Relaxed surfaces of Pd16Se7 (I-43m)

Miller indices refer to the conventional cell with roughly a = 9.3 Å. A slab's termination, or an adsorbate's site, needn't be the most stable one. Unless it was free, the lattice is the bulk crystal's, which may come from another functional.

A (110) slab with H added as an adsorbate (HPd32Se14), relaxed in r2SCAN with the first 30 atoms held:
47
Lattice="8.0161 0 0 -2.672 7.5576 0 0 0 25.7455" pbc="T T F"
Se 3.378 1.464 5.747
Se 0.254 3.673 5.747
Se 5.193 7.344 5.853
Pd 5.615 0.58 6.085
Pd -1.325 5.487 6.085
Pd 4.617 3.507 6.257
Pd 1.767 5.522 6.257
Pd 1.971 2.787 7.458
Pd 6.878 2.784 7.514
Pd 0.332 7.412 7.514
Se 3.424 4.843 7.851
Pd 0.348 0.493 8.107
Pd 5.723 5.282 8.608
Pd 3.073 7.156 8.608
Se 5.344 1.889 9.163
Se 0 5.668 9.163
Pd 3.076 1.536 9.774
Pd 0.423 3.412 9.774
Pd 3.095 4.377 10.176
Se 0.8 1.131 10.477
Pd 5.767 3.547 10.81
Pd 1.422 6.62 10.81
Pd 4.678 6.616 10.803
Pd 1.998 0 12.435
Se 5.617 0 12.435
Pd -0.666 1.884 12.435
Pd 4.094 1.876 12.435
Se 2.672 3.779 12.435
Pd 0.404 4.485 12.435
Se -1.872 5.296 12.435
Pd 1.443 6.584 14.049
Pd 5.711 3.576 14.065
Pd 4.851 6.903 14.104
Se 1.022 1.425 14.233
Pd 3.231 4.596 14.627
Pd 3.378 1.581 15.008
Pd 0.356 3.687 14.993
Pd 5.985 5.483 16.188
Pd 3.092 7.536 16.159
Pd 0.409 0.956 16.468
Pd 6.244 2.692 16.558
Pd 0.415 6.804 16.573
H -1.312 7.066 16.7
Se 3.661 5.305 16.871
Pd 2.216 3.152 16.96
Se 4.202 1.538 17.313
Se -0.01 4.419 17.294

A (110) slab with H added as an adsorbate (HPd32Se14), relaxed in r2SCAN with the first 30 atoms held:
47
Lattice="8.0161 0 0 -2.672 7.5576 0 0 0 25.7455" pbc="T T F"
Se 4.118 1.362 6.011
Se -0.088 4.337 6.011
Pd 2.101 2.972 6.227
Se 3.584 5.069 6.281
Pd 0.405 0.573 6.647
Pd 6.213 2.483 6.744
Pd 0.27 6.686 6.744
Pd 5.868 5.31 7.006
Pd 3.05 7.303 7.006
Pd 3.174 1.476 8.278
Pd 0.334 3.485 8.278
Pd 3.138 4.438 8.557
Se 0.8 1.131 8.852
Pd 5.767 3.547 9.186
Pd 1.422 6.62 9.186
Pd 4.678 6.616 9.179
Pd 1.998 0 10.81
Se 5.617 0 10.81
Pd -0.666 1.884 10.81
Pd 4.094 1.876 10.81
Se 2.672 3.779 10.81
Pd 0.404 4.485 10.81
Se -1.872 5.296 10.81
Pd 5.767 3.547 12.435
Pd 1.422 6.62 12.435
Pd 4.678 6.616 12.442
Se 0.8 1.131 12.769
Pd 3.095 4.377 13.07
Pd 3.076 1.536 13.471
Pd 0.423 3.412 13.471
Se 5.385 1.888 14.096
Se -0.046 5.69 14.059
Pd 5.69 5.293 14.642
Pd 3.073 7.154 14.669
Pd 0.358 0.527 15.138
Se 3.401 4.845 15.384
Pd 0.302 7.376 15.733
Pd 2.002 2.792 15.785
Pd 6.898 2.81 15.758
Pd 4.575 3.423 16.992
Pd 1.808 5.578 17.018
Pd 5.632 0.607 17.2
Pd -1.332 5.509 17.199
Se 5.244 7.464 17.412
Se 3.34 1.366 17.54
Se 0.322 3.708 17.493
H 5.529 4.534 17.872

A (110) slab with H added as an adsorbate (HPd32Se14), relaxed in r2SCAN with the first 30 atoms held:
47
Lattice="8.0161 0 0 -2.672 7.5576 0 0 0 25.7455" pbc="T T F"
Se 3.378 1.464 5.747
Se 0.254 3.673 5.747
Se 5.193 7.344 5.853
Pd 5.615 0.58 6.085
Pd -1.325 5.487 6.085
Pd 4.617 3.507 6.257
Pd 1.767 5.522 6.257
Pd 1.971 2.787 7.458
Pd 6.878 2.784 7.514
Pd 0.332 7.412 7.514
Se 3.424 4.843 7.851
Pd 0.348 0.493 8.107
Pd 5.723 5.282 8.608
Pd 3.073 7.156 8.608
Se 5.344 1.889 9.163
Se 0 5.668 9.163
Pd 3.076 1.536 9.774
Pd 0.423 3.412 9.774
Pd 3.095 4.377 10.176
Se 0.8 1.131 10.477
Pd 5.767 3.547 10.81
Pd 1.422 6.62 10.81
Pd 4.678 6.616 10.803
Pd 1.998 0 12.435
Se 5.617 0 12.435
Pd -0.666 1.884 12.435
Pd 4.094 1.876 12.435
Se 2.672 3.779 12.435
Pd 0.404 4.485 12.435
Se -1.872 5.296 12.435
Pd 5.717 3.55 14.044
Pd 1.441 6.574 14.044
Pd 4.863 6.878 14.089
Se 1.003 1.419 14.264
Pd 3.22 4.553 14.643
Pd 3.393 1.601 15.003
Pd 0.378 3.732 15.003
Pd 5.963 5.388 16.164
Pd 3.092 7.418 16.164
Pd 0.451 0.638 16.442
Pd 6.322 2.589 16.5
Pd 0.333 6.824 16.5
Se 3.676 5.199 16.912
Pd 2.16 3.055 17.013
Se 4.262 1.46 17.285
Se -0.044 4.505 17.285
H 1.223 1.73 17.476

A (110) slab with H added as an adsorbate (HPd32Se14), relaxed in r2SCAN with the first 30 atoms held:
47
Lattice="8.0161 0 0 -2.672 7.5576 0 0 0 25.7455" pbc="T T F"
Se 4.118 1.362 6.011
Se -0.088 4.337 6.011
Pd 2.101 2.972 6.227
Se 3.584 5.069 6.281
Pd 0.405 0.573 6.647
Pd 6.213 2.483 6.744
Pd 0.27 6.686 6.744
Pd 5.868 5.31 7.006
Pd 3.05 7.303 7.006
Pd 3.174 1.476 8.278
Pd 0.334 3.485 8.278
Pd 3.138 4.438 8.557
Se 0.8 1.131 8.852
Pd 5.767 3.547 9.186
Pd 1.422 6.62 9.186
Pd 4.678 6.616 9.179
Pd 1.998 0 10.81
Se 5.617 0 10.81
Pd -0.666 1.884 10.81
Pd 4.094 1.876 10.81
Se 2.672 3.779 10.81
Pd 0.404 4.485 10.81
Se -1.872 5.296 10.81
Pd 5.767 3.547 12.435
Pd 1.422 6.62 12.435
Pd 4.678 6.616 12.442
Se 0.8 1.131 12.769
Pd 3.095 4.377 13.07
Pd 3.076 1.536 13.471
Pd 0.423 3.412 13.471
Se 5.379 1.891 14.08
Se -0.01 5.702 14.08
Pd 5.743 5.279 14.66
Pd 3.063 7.174 14.66
Pd 0.338 0.478 15.104
Se 3.436 4.859 15.384
Pd 6.921 2.766 15.734
Pd 0.301 7.447 15.734
Pd 1.98 2.799 15.764
Pd 4.654 3.524 16.957
Pd 1.771 5.562 16.957
Pd 5.585 0.675 17.206
Pd -1.225 5.49 17.206
Se 5.189 7.339 17.431
Se 3.377 1.509 17.486
Se 0.297 3.687 17.486
H 0.579 0.819 18.2

A (110) slab with CH3 added as an adsorbate (CH3Pd32Se14), relaxed in r2SCAN with the first 30 atoms held:
50
Lattice="8.0161 0 0 -2.672 7.5576 0 0 0 25.7455" pbc="T T F"
Se 4.118 1.362 6.011
Se -0.088 4.337 6.011
Pd 2.101 2.972 6.227
Se 3.584 5.069 6.281
Pd 0.405 0.573 6.647
Pd 6.213 2.483 6.744
Pd 0.27 6.686 6.744
Pd 5.868 5.31 7.006
Pd 3.05 7.303 7.006
Pd 3.174 1.476 8.278
Pd 0.334 3.485 8.278
Pd 3.138 4.438 8.557
Se 0.8 1.131 8.852
Pd 5.767 3.547 9.186
Pd 1.422 6.62 9.186
Pd 4.678 6.616 9.179
Pd 1.998 0 10.81
Se 5.617 0 10.81
Pd -0.666 1.884 10.81
Pd 4.094 1.876 10.81
Se 2.672 3.779 10.81
Pd 0.404 4.485 10.81
Se -1.872 5.296 10.81
Pd 5.767 3.547 12.435
Pd 1.422 6.62 12.435
Pd 4.678 6.616 12.442
Se 0.8 1.131 12.769
Pd 3.095 4.377 13.07
Pd 3.076 1.536 13.471
Pd 0.423 3.412 13.471
Se 5.384 1.878 14.067
Se -0.023 5.703 14.067
Pd 5.724 5.312 14.644
Pd 3.101 7.167 14.645
Pd 0.379 0.537 15.172
Se 3.434 4.855 15.376
Pd 6.884 2.791 15.724
Pd 0.335 7.422 15.724
Pd 1.99 2.815 15.754
Pd 4.649 3.553 16.994
Pd 1.801 5.57 16.993
Pd 5.58 0.643 17.183
Pd -1.257 5.478 17.182
Se 5.119 7.244 17.44
Se 3.388 1.522 17.457
Se 0.304 3.706 17.454
C 0.362 0.525 19.128
H 1.445 0.493 19.185
H 0 1.548 19.163
H 5.255 7.481 19.913

A (110) slab with CH3 added as an adsorbate (CH3Pd32Se14), relaxed in r2SCAN with the first 30 atoms held:
50
Lattice="8.0161 0 0 -2.672 7.5576 0 0 0 25.7455" pbc="T T F"
Se 4.118 1.362 6.011
Se -0.088 4.337 6.011
Pd 2.101 2.972 6.227
Se 3.584 5.069 6.281
Pd 0.405 0.573 6.647
Pd 6.213 2.483 6.744
Pd 0.27 6.686 6.744
Pd 5.868 5.31 7.006
Pd 3.05 7.303 7.006
Pd 3.174 1.476 8.278
Pd 0.334 3.485 8.278
Pd 3.138 4.438 8.557
Se 0.8 1.131 8.852
Pd 5.767 3.547 9.186
Pd 1.422 6.62 9.186
Pd 4.678 6.616 9.179
Pd 1.998 0 10.81
Se 5.617 0 10.81
Pd -0.666 1.884 10.81
Pd 4.094 1.876 10.81
Se 2.672 3.779 10.81
Pd 0.404 4.485 10.81
Se -1.872 5.296 10.81
Pd 5.767 3.547 12.435
Pd 1.422 6.62 12.435
Pd 4.678 6.616 12.442
Se 0.8 1.131 12.769
Pd 3.095 4.377 13.07
Pd 3.076 1.536 13.471
Pd 0.423 3.412 13.471
Se 5.36 1.933 14.13
Se 0.035 5.698 14.13
Pd 5.744 5.388 14.596
Pd 3.166 7.212 14.596
Pd 0.467 0.66 15.249
Se 3.476 4.916 15.429
Pd 6.699 3.009 15.806
Pd 0.604 7.319 15.807
Pd 3.807 2.528 16.027
Pd 1.114 4.432 16.027
Pd 5.956 0.786 17.073
Pd -1.245 5.876 17.072
Se 0.241 0.34 17.668
Se 3.663 0.867 17.922
Pd 1.765 2.497 17.9
Se -0.405 3.742 17.922
H 3.884 3.947 18.598
H 2.421 4.982 18.593
C 2.826 4.004 18.838
H 2.637 3.742 19.881

A (110) slab with CH3 added as an adsorbate (CH3Pd32Se14), relaxed in r2SCAN with the first 30 atoms held:
50
Lattice="8.0161 0 0 -2.672 7.5576 0 0 0 25.7455" pbc="T T F"
Se 3.378 1.464 5.747
Se 0.254 3.673 5.747
Se 5.193 7.344 5.853
Pd 5.615 0.58 6.085
Pd -1.325 5.487 6.085
Pd 4.617 3.507 6.257
Pd 1.767 5.522 6.257
Pd 1.971 2.787 7.458
Pd 6.878 2.784 7.514
Pd 0.332 7.412 7.514
Se 3.424 4.843 7.851
Pd 0.348 0.493 8.107
Pd 5.723 5.282 8.608
Pd 3.073 7.156 8.608
Se 5.344 1.889 9.163
Se 0 5.668 9.163
Pd 3.076 1.536 9.774
Pd 0.423 3.412 9.774
Pd 3.095 4.377 10.176
Se 0.8 1.131 10.477
Pd 5.767 3.547 10.81
Pd 1.422 6.62 10.81
Pd 4.678 6.616 10.803
Pd 1.998 0 12.435
Se 5.617 0 12.435
Pd -0.666 1.884 12.435
Pd 4.094 1.876 12.435
Se 2.672 3.779 12.435
Pd 0.404 4.485 12.435
Se -1.872 5.296 12.435
Pd 5.72 3.544 14.048
Pd 1.433 6.574 14.047
Pd 4.852 6.862 14.072
Se 1.01 1.426 14.262
Pd 3.228 4.566 14.645
Pd 3.385 1.583 14.985
Pd 0.365 3.715 14.985
Pd 5.925 5.361 16.182
Pd 3.075 7.376 16.177
Pd 0.447 0.633 16.535
Pd 6.308 2.545 16.501
Pd 0.294 6.799 16.498
Se 3.635 5.145 16.925
Pd 2.16 3.051 16.957
Se 4.212 1.432 17.266
Se -0.057 4.449 17.262
C 0.397 0.533 18.579
H 7.414 0.206 18.866
H -1.521 7.372 18.901
H 0.611 1.526 18.976
